Relaxed surfaces of Nb2Ir6B (Fm-3m)

Miller indices refer to the conventional cell with roughly a = 8.0 Å. A slab's termination, or an adsorbate's site, needn't be the most stable one. Unless it was free, the lattice is the bulk crystal's, which may come from another functional.

A (111) slab (3 B, 18 Ir and 6 Nb atoms), relaxed in r2SCAN:
27
Lattice="5.6447 0 0 -2.8224 4.8885 0 0 0 26.3887" pbc="T T F"
Nb 0 0 7.498
Ir 2.822 0.108 7.46
Ir 1.505 2.39 7.46
Ir 4.14 2.39 7.46
B 0 3.259 8.523
Nb 2.822 1.629 9.594
Ir 0 1.582 9.805
Ir -1.452 4.097 9.805
Ir 1.452 4.097 9.805
Ir 1.353 0.781 12.02
Ir 4.292 0.781 12.02
Ir 2.822 3.326 12.02
Nb 0 3.259 12.075
B 2.822 1.629 13.194
Nb 0 0 14.314
Ir -1.353 2.478 14.369
Ir 1.353 2.478 14.369
Ir 0 4.821 14.369
Ir 0 1.677 16.584
Ir -1.37 4.05 16.584
Ir 1.37 4.05 16.584
Nb 2.822 1.629 16.794
B 0 0 17.866
Ir 1.505 0.869 18.929
Ir 4.14 0.869 18.929
Ir 2.822 3.151 18.929
Nb 0 3.259 18.891

A (111) slab (6 B, 36 Ir and 12 Nb atoms), relaxed in r2SCAN:
54
Lattice="5.6447 0 0 0 9.7769 0 0 0 28.6067" pbc="T T F"
B 0 9.768 7.44
Ir 1.423 0.833 8.585
Ir 4.222 0.833 8.585
Nb 0 3.315 8.638
Ir 2.822 3.313 8.647
Ir 0 8.115 8.593
Nb 2.822 8.079 8.616
Ir 1.459 5.666 8.657
Ir 4.186 5.666 8.657
Nb 0 0.004 10.668
Nb 2.822 4.886 10.704
Ir 2.822 0.045 10.804
Ir 1.463 2.401 10.823
Ir 4.182 2.401 10.823
Ir 0 4.96 10.822
Ir 1.361 7.322 10.811
Ir 4.284 7.322 10.811
B 0 3.265 11.987
B 2.822 8.144 12.008
Ir 0 1.573 13.188
Nb 2.822 1.625 13.17
Ir 1.451 4.106 13.208
Ir 4.194 4.106 13.208
Nb 0 6.522 13.193
Ir 2.822 6.474 13.229
Ir 1.364 8.979 13.213
Ir 4.281 8.979 13.213
Ir 1.364 0.798 15.394
Ir 4.281 0.798 15.394
Nb 0 3.255 15.414
Ir 2.822 3.303 15.378
Ir 1.451 5.67 15.399
Ir 4.194 5.67 15.399
Ir 0 8.203 15.419
Nb 2.822 8.152 15.437
B 2.822 1.633 16.599
B 0 6.512 16.62
Ir 1.361 2.455 17.796
Ir 4.284 2.455 17.796
Ir 0 4.817 17.785
Ir 1.463 7.376 17.784
Ir 4.182 7.376 17.784
Ir 2.822 9.732 17.803
Nb 2.822 4.89 17.902
Nb 0 9.773 17.939
Ir 1.459 4.111 19.95
Ir 4.186 4.111 19.95
Ir 0 1.662 20.014
Nb 2.822 1.698 19.991
Nb 0 6.462 19.969
Ir 2.822 6.464 19.959
Ir 1.423 8.944 20.022
Ir 4.222 8.944 20.022
B 0 0.009 21.166

A (311) slab (5 B, 30 Ir and 10 Nb atoms), relaxed in r2SCAN:
45
Lattice="5.6447 0 0 -2.8224 9.3607 0 0 0 25.6563" pbc="T T F"
Nb 0 3.145 7.587
B 0 0.085 7.669
Ir 2.822 3.396 7.66
Ir -1.343 7.941 7.676
Ir 1.343 7.941 7.676
Ir 0 5.656 7.792
Nb 2.822 5.934 8.551
Ir 1.433 1.252 8.676
Ir 4.211 1.252 8.676
Ir 1.403 3.86 9.837
Ir 4.241 3.86 9.837
B 0 5.565 9.79
Nb 0 8.431 9.808
Ir 2.822 8.502 9.917
Nb 0 1.712 10.945
Ir 2.822 1.76 11.003
Ir -1.443 6.385 11.107
Ir 1.443 6.385 11.107
Ir 0 4.234 12.176
Nb 2.822 4.267 12.238
Ir -1.476 8.873 12.235
Ir 1.476 8.873 12.235
B 2.822 0.851 12.828
Ir 1.346 2.19 13.421
Ir 4.299 2.19 13.421
Nb 0 6.796 13.418
Ir 2.822 6.829 13.48
Ir -1.379 4.678 14.55
Ir 1.379 4.678 14.55
Ir 0 9.302 14.653
Nb 2.822 9.351 14.711
Ir 0 2.56 15.739
Nb 2.822 2.631 15.849
Ir -1.419 7.203 15.819
Ir 1.419 7.203 15.819
B 2.822 5.498 15.866
Ir 1.433 0.45 16.981
Ir 4.211 0.45 16.981
Nb 0 5.129 17.105
Ir 2.822 5.407 17.865
B 0 1.617 17.987
Ir 1.479 3.122 17.98
Ir 4.166 3.122 17.98
Ir 0 7.667 17.996
Nb 2.822 7.918 18.069

A (110) slab (4 B, 24 Ir and 8 Nb atoms), relaxed in r2SCAN:
36
Lattice="5.6447 0 0 0 7.9828 0 0 0 25.9635" pbc="T T F"
Ir 1.365 0 7.589
Ir 4.28 0 7.589
B 2.822 3.991 8.449
Nb 0 1.844 8.783
Ir 2.822 2.011 8.828
Ir 2.822 5.972 8.828
Nb 0 6.139 8.783
Ir 1.477 0 10.188
Ir 4.168 0 10.188
Ir 1.403 3.991 10.188
Ir 4.241 3.991 10.188
Nb 2.822 2.068 11.509
Nb 2.822 5.915 11.509
B 0 0 11.607
Ir 0 2.093 11.552
Ir 0 5.89 11.552
Ir 1.348 3.991 12.942
Ir 4.297 3.991 12.942
Ir 1.475 0 13.021
Ir 4.17 0 13.021
Ir 2.822 1.899 14.411
B 2.822 3.991 14.356
Ir 2.822 6.084 14.411
Nb 0 1.923 14.455
Nb 0 6.06 14.455
Ir 1.419 0 15.775
Ir 4.226 0 15.775
Ir 1.346 3.991 15.776
Ir 4.299 3.991 15.776
Ir 0 1.98 17.136
Ir 0 6.002 17.136
Nb 2.822 2.147 17.181
Nb 2.822 5.835 17.181
B 0 0 17.515
Ir 1.458 3.991 18.374
Ir 4.187 3.991 18.374

A (211) slab (7 B, 42 Ir and 14 Nb atoms), relaxed in r2SCAN:
63
Lattice="5.6447 0 0 0 13.8267 0 0 0 26.2476" pbc="T T F"
Ir 1.45 3.389 7.655
Ir 4.194 3.389 7.655
B 0 4.927 7.793
Ir 2.822 1.232 8.267
Nb 0 1.276 8.33
Ir 2.822 8.012 8.395
Nb 0 8.057 8.408
Ir 1.402 5.778 9.099
Ir 4.242 5.778 9.099
Ir 1.308 12.57 9.13
Ir 4.337 12.57 9.13
Nb 2.822 10.24 9.459
Ir 0 10.322 9.679
Nb 2.822 3.425 9.807
B 2.822 13.768 9.817
Ir 0 3.454 9.96
Ir 1.476 8.03 10.68
Ir 4.169 8.03 10.68
Ir 1.365 1.169 10.762
Ir 4.279 1.169 10.762
Nb 0 5.77 11.409
B 0 9.296 11.442
Nb 0 12.648 11.423
Ir 2.822 5.83 11.487
Ir 2.822 12.658 11.6
Ir 1.347 3.414 12.308
Ir 4.297 3.414 12.308
Ir 1.473 10.418 12.344
Ir 4.172 10.418 12.344
Nb 2.822 1.132 13.125
Ir 0 1.157 13.107
B 2.822 4.609 13.124
Ir 0 8.061 13.141
Nb 2.822 8.085 13.123
Ir 1.347 5.804 13.94
Ir 4.297 5.804 13.94
Ir 1.473 12.627 13.904
Ir 4.172 12.627 13.904
Ir 2.822 10.386 14.648
Nb 0 3.448 14.839
Ir 2.822 3.388 14.761
Nb 0 10.397 14.824
B 0 13.749 14.806
Ir 1.365 8.049 15.485
Ir 4.279 8.049 15.485
Ir 1.476 1.188 15.567
Ir 4.169 1.188 15.567
Ir 0 5.764 16.288
Nb 2.822 5.792 16.44
B 2.822 9.277 16.431
Ir 0 12.722 16.568
Nb 2.822 12.805 16.789
Ir 1.402 3.44 17.148
Ir 4.242 3.44 17.148
Ir 1.308 10.475 17.118
Ir 4.337 10.475 17.118
Nb 0 1.161 17.84
Ir 2.822 1.206 17.853
Nb 0 7.942 17.918
Ir 2.822 7.986 17.981
B 0 4.291 18.455
Ir 1.45 5.829 18.593
Ir 4.194 5.829 18.593

A (111) slab (2 B, 12 Ir and 4 Nb atoms), relaxed in RPBE:
18
Lattice="5.7013 0 0 -2.8507 4.9375 0 0 0 21.8507" pbc="T T F"
Nb 0 0 7.53
Ir 2.851 0.113 7.459
Ir 1.523 2.412 7.459
Ir 4.178 2.412 7.459
B 0 3.292 8.538
Nb 2.851 1.646 9.619
Ir 0 1.59 9.81
Ir -1.474 4.143 9.81
Ir 1.474 4.143 9.81
Ir 1.377 0.795 12.041
Ir 4.325 0.795 12.041
Ir 2.851 3.348 12.041
Nb 0 3.292 12.232
B 2.851 1.646 13.313
Nb 0 0 14.321
Ir -1.327 2.525 14.392
Ir 1.327 2.525 14.392
Ir 0 4.824 14.392

A (111) slab with CO added as an adsorbate (6 B, 1 C, 36 Ir, 12 Nb and 1 O atoms), relaxed in RPBE with the first 27 atoms held:
56
Lattice="0 9.875 0 -8.552 4.9375 0 0 0 21.8507" pbc="T T F"
Ir -4.178 2.412 6.209
Ir -1.523 2.412 6.209
Ir -5.701 5.051 6.209
Ir 0 5.051 6.209
Ir -7.028 7.35 6.209
Ir -4.374 7.35 6.209
Ir -1.327 7.35 6.209
Ir -2.851 9.988 6.209
Ir -7.225 12.287 6.209
Nb 0 0 6.28
Nb -2.851 4.937 6.28
Nb -5.701 9.875 6.28
B -5.701 3.292 7.288
B 0 3.292 7.288
B -2.851 8.229 7.288
Nb -2.851 1.646 8.369
Nb -5.701 6.583 8.369
Nb 0 6.583 8.369
Ir 0 1.59 8.56
Ir -7.175 4.143 8.56
Ir -4.227 4.143 8.56
Ir -1.474 4.143 8.56
Ir -2.851 6.527 8.56
Ir -7.078 9.08 8.56
Ir -4.325 9.08 8.56
Ir -1.377 9.08 8.56
Ir -5.701 11.465 8.56
Ir -1.381 0.798 10.783
Ir -2.853 3.348 10.788
Ir -4.235 5.737 10.794
Ir -1.475 5.735 10.788
Ir -7.184 5.769 10.821
Ir -5.737 8.275 10.821
Ir 0.001 8.305 10.8
Ir -7.083 10.673 10.783
Ir -4.341 10.66 10.799
Nb -5.708 3.299 10.971
Nb -0.028 3.308 10.951
Nb -2.86 8.231 10.972
B -8.548 11.529 12.049
B -2.856 11.514 12.048
B -5.688 6.576 12.077
Ir -1.344 2.544 13.116
Ir -5.691 4.814 13.149
Ir -0.021 4.829 13.116
Nb -2.846 4.935 13.069
Ir -4.165 7.461 13.15
Ir -1.516 7.47 13.136
Ir -2.844 9.764 13.141
Nb -0.029 9.848 13.065
Nb -5.692 9.915 13.065
Ir -7.028 12.395 13.14
Ir -4.377 12.388 13.136
Ir -7.153 7.418 13.36
C -7.152 7.42 15.225
O -7.151 7.422 16.388

A (111) slab with CO added as an adsorbate (6 B, 1 C, 36 Ir, 12 Nb and 1 O atoms), relaxed in RPBE with the first 27 atoms held:
56
Lattice="0 9.875 0 -8.552 4.9375 0 0 0 21.8507" pbc="T T F"
Ir -4.178 2.412 6.209
Ir -1.523 2.412 6.209
Ir -5.701 5.051 6.209
Ir 0 5.051 6.209
Ir -7.028 7.35 6.209
Ir -4.374 7.35 6.209
Ir -1.327 7.35 6.209
Ir -2.851 9.988 6.209
Ir -7.225 12.287 6.209
Nb 0 0 6.28
Nb -2.851 4.937 6.28
Nb -5.701 9.875 6.28
B -5.701 3.292 7.288
B 0 3.292 7.288
B -2.851 8.229 7.288
Nb -2.851 1.646 8.369
Nb -5.701 6.583 8.369
Nb 0 6.583 8.369
Ir 0 1.59 8.56
Ir -7.175 4.143 8.56
Ir -4.227 4.143 8.56
Ir -1.474 4.143 8.56
Ir -2.851 6.527 8.56
Ir -7.078 9.08 8.56
Ir -4.325 9.08 8.56
Ir -1.377 9.08 8.56
Ir -5.701 11.465 8.56
Ir -1.352 0.781 10.798
Ir -2.851 3.346 10.78
Ir -7.164 5.728 10.796
Ir -4.243 5.726 10.807
Ir -1.483 5.729 10.806
Ir -5.703 8.296 10.807
Ir -7.08 10.687 10.807
Ir -4.322 10.671 10.779
Ir -8.542 13.216 10.797
Nb -5.678 3.278 10.985
Nb -8.545 8.229 10.97
Nb -2.847 8.223 10.97
B -2.834 1.637 12.032
B -5.712 6.597 12.071
B -0.017 6.587 12.071
Nb -0.067 0.039 13.061
Ir -4.323 2.498 13.136
Ir -1.332 2.53 13.14
Ir -0.008 4.822 13.138
Nb -2.848 4.941 13.077
Ir -4.179 7.471 13.138
Ir -2.856 9.764 13.14
Nb -5.703 9.872 13.077
Ir -5.682 4.82 13.194
Ir -7.233 7.467 13.151
Ir -1.531 7.469 13.152
Ir -7.015 12.383 13.195
C -6.555 3.784 14.75
O -6.734 3.891 15.922
